Relaxed crystal structures

Re7CN2 (P-6m2), relaxed in r2SCAN:
{"group": "P-6m2", "cell": {"a": 2.835, "c": 16.908}, "sites": [["C", "1c", "1/3", "2/3", 0], ["Re", "2i", "2/3", "1/3", 0.0822], ["Re", "2h", "1/3", "2/3", 0.2059], ["N", "2i", "2/3", "1/3", 0.2916], ["Re", "2h", "1/3", "2/3", 0.3729], ["Re", "1f", "2/3", "1/3", 0.5]]}

Re7CN2 (P-6m2), relaxed in PBEsol:
{"group": "P-6m2", "cell": {"a": 2.823, "c": 16.866}, "sites": [["C", "1c", "1/3", "2/3", 0], ["Re", "2i", "2/3", "1/3", 0.0823], ["Re", "2h", "1/3", "2/3", 0.2064], ["N", "2i", "2/3", "1/3", 0.2915], ["Re", "2h", "1/3", "2/3", 0.3727], ["Re", "1f", "2/3", "1/3", 0.5]]}

Re5Tc2CN2 (P-6m2), relaxed in r2SCAN:
{"group": "P-6m2", "cell": {"a": 2.83, "c": 16.853}, "sites": [["C", "1c", "1/3", "2/3", 0], ["Re", "2i", "2/3", "1/3", 0.0828], ["Re", "2h", "1/3", "2/3", 0.2077], ["N", "2i", "2/3", "1/3", 0.2904], ["Tc", "2h", "1/3", "2/3", 0.373], ["Re", "1f", "2/3", "1/3", 0.5]]}

Re6RuCN2 (P-6m2), relaxed in r2SCAN:
{"group": "P-6m2", "cell": {"a": 2.828, "c": 16.868}, "sites": [["C", "1c", "1/3", "2/3", 0], ["Re", "2i", "2/3", "1/3", 0.0825], ["Re", "2h", "1/3", "2/3", 0.2065], ["N", "2i", "2/3", "1/3", 0.2929], ["Re", "2h", "1/3", "2/3", 0.3742], ["Ru", "1f", "2/3", "1/3", 0.5]]}

W2Re5CN2 (P-6m2), relaxed in r2SCAN:
{"group": "P-6m2", "cell": {"a": 2.851, "c": 17.023}, "sites": [["C", "1c", "1/3", "2/3", 0], ["Re", "2i", "2/3", "1/3", 0.0817], ["Re", "2h", "1/3", "2/3", 0.2042], ["N", "2i", "2/3", "1/3", 0.2881], ["W", "2h", "1/3", "2/3", 0.371], ["Re", "1f", "2/3", "1/3", 0.5]]}

Re6OsCN2 (P-6m2), relaxed in r2SCAN:
{"group": "P-6m2", "cell": {"a": 2.829, "c": 16.895}, "sites": [["C", "1c", "1/3", "2/3", 0], ["Re", "2i", "2/3", "1/3", 0.0823], ["Re", "2h", "1/3", "2/3", 0.2063], ["N", "2i", "2/3", "1/3", 0.2922], ["Re", "2h", "1/3", "2/3", 0.3736], ["Os", "1f", "2/3", "1/3", 0.5]]}

Re10OsC3N2 (P-6m2), relaxed in r2SCAN:
{"group": "P-6m2", "cell": {"a": 2.837, "c": 26.724}, "sites": [["C", "1c", "1/3", "2/3", 0], ["Re", "2i", "2/3", "1/3", 0.0522], ["Re", "2h", "1/3", "2/3", 0.1323], ["C", "2i", "2/3", "1/3", 0.184], ["Re", "2h", "1/3", "2/3", 0.2366], ["Re", "2i", "2/3", "1/3", 0.3148], ["N", "2h", "1/3", "2/3", 0.3686], ["Re", "2i", "2/3", "1/3", 0.4203], ["Os", "1d", "1/3", "2/3", 0.5]]}

Re4C2N (P63/mmc), relaxed in r2SCAN:
{"group": "P6_3/mmc", "cell": {"a": 2.858, "c": 21.079}, "sites": [["N", "2c", "1/3", "2/3", 0.25], ["Re", "4f", "2/3", "1/3", 0.1819], ["C", "4f", "1/3", "2/3", 0.116], ["Re", "4f", "2/3", "1/3", 0.0502]]}

Re4C2N (P63/mmc), no spin, relaxed in r2SCAN:
{"group": "P6_3/mmc", "cell": {"a": 2.857, "c": 21.087}, "sites": [["Re", "4f", "1/3", "2/3", 0.5502], ["Re", "4f", "1/3", "2/3", 0.6818], ["C", "4f", "1/3", "2/3", 0.116], ["N", "2c", "1/3", "2/3", 0.25]]}

Re6C3N (P-6m2), no spin, relaxed in r2SCAN:
{"group": "P-6m2", "cell": {"a": 2.84, "c": 31.913}, "sites": [["C", "1a", 0, 0, 0], ["Re", "2h", "1/3", "2/3", 0.0436], ["N", "2g", 0, 0, 0.0825], ["Re", "2g", 0, 0, 0.1481], ["C", "2i", "2/3", "1/3", 0.1894], ["Re", "2g", 0, 0, 0.2357], ["Re", "2i", "2/3", "1/3", 0.3016], ["C", "2g", 0, 0, 0.3459], ["Re", "2i", "2/3", "1/3", 0.389], ["Re", "2g", 0, 0, 0.4562], ["C", "1f", "2/3", "1/3", 0.5]]}

Re5C2N2 (P63mc), no spin, relaxed in r2SCAN:
{"group": "P6_3mc", "cell": {"a": 2.817, "c": 28.814}, "sites": [["Re", "2b", "1/3", "2/3", 0], ["C", "2b", "2/3", "1/3", 0.0469], ["Re", "2b", "1/3", "2/3", 0.098], ["Re", "2b", "2/3", "1/3", 0.1711], ["C", "2b", "1/3", "2/3", 0.2199], ["Re", "2b", "2/3", "1/3", 0.2682], ["N", "2b", "1/3", "2/3", 0.3115], ["Re", "2b", "1/3", "2/3", 0.385], ["N", "2b", "2/3", "1/3", 0.4287]]}

Re6C3N (P-6m2), relaxed in r2SCAN:
{"group": "P-6m2", "cell": {"a": 2.84, "c": 31.895}, "sites": [["C", "1a", 0, 0, 0], ["Re", "2h", "1/3", "2/3", 0.0434], ["N", "2h", "1/3", "2/3", 0.1089], ["Re", "2i", "2/3", "1/3", 0.148], ["C", "2h", "1/3", "2/3", 0.1914], ["Re", "2i", "2/3", "1/3", 0.2353], ["Re", "2h", "1/3", "2/3", 0.3015], ["C", "2i", "2/3", "1/3", 0.3457], ["Re", "2h", "1/3", "2/3", 0.3891], ["Re", "2i", "2/3", "1/3", 0.4562], ["C", "1d", "1/3", "2/3", 0.5]]}

Re10OsC3N2 (P3m1), relaxed in r2SCAN:
{"group": "P3m1", "cell": {"a": 2.84, "c": 26.67}, "sites": [["C", "1b", "1/3", "2/3", 0], ["Re", "1c", "2/3", "1/3", 0.0528], ["Re", "1b", "1/3", "2/3", 0.1313], ["N", "1c", "2/3", "1/3", 0.1843], ["Re", "1b", "1/3", "2/3", 0.2372], ["Re", "1c", "2/3", "1/3", 0.3154], ["C", "1b", "1/3", "2/3", 0.369], ["Re", "1c", "2/3", "1/3", 0.4193], ["Os", "1b", "1/3", "2/3", 0.5001], ["Re", "1c", "2/3", "1/3", 0.5796], ["N", "1b", "1/3", "2/3", 0.6313], ["Re", "1c", "2/3", "1/3", 0.6853], ["Re", "1b", "1/3", "2/3", 0.7636], ["C", "1c", "2/3", "1/3", 0.8163], ["Re", "1b", "1/3", "2/3", 0.868], ["Re", "1c", "2/3", "1/3", 0.9485]]}

Re7CN2 (P3m1), relaxed in r2SCAN:
{"group": "P3m1", "cell": {"a": 2.837, "c": 16.907}, "sites": [["N", "1b", "1/3", "2/3", 0], ["Re", "1c", "2/3", "1/3", 0.083], ["Re", "1b", "1/3", "2/3", 0.206], ["C", "1c", "2/3", "1/3", 0.2915], ["Re", "1b", "1/3", "2/3", 0.3704], ["Re", "1c", "2/3", "1/3", 0.5012], ["Re", "1b", "1/3", "2/3", 0.6261], ["N", "1c", "2/3", "1/3", 0.7076], ["Re", "1b", "1/3", "2/3", 0.7933], ["Re", "1c", "2/3", "1/3", 0.9153]]}

Re7CN2 (P-6m2), relaxed in r2SCAN:
{"group": "P-6m2", "cell": {"a": 2.805, "c": 18.034}, "sites": [["C", "1c", "1/3", "2/3", 0], ["Re", "2i", "2/3", "1/3", 0.0777], ["Re", "2h", "1/3", "2/3", 0.1969], ["N", "2h", "1/3", "2/3", 0.309], ["Re", "2g", 0, 0, 0.3785], ["Re", "1d", "1/3", "2/3", 0.5]]}
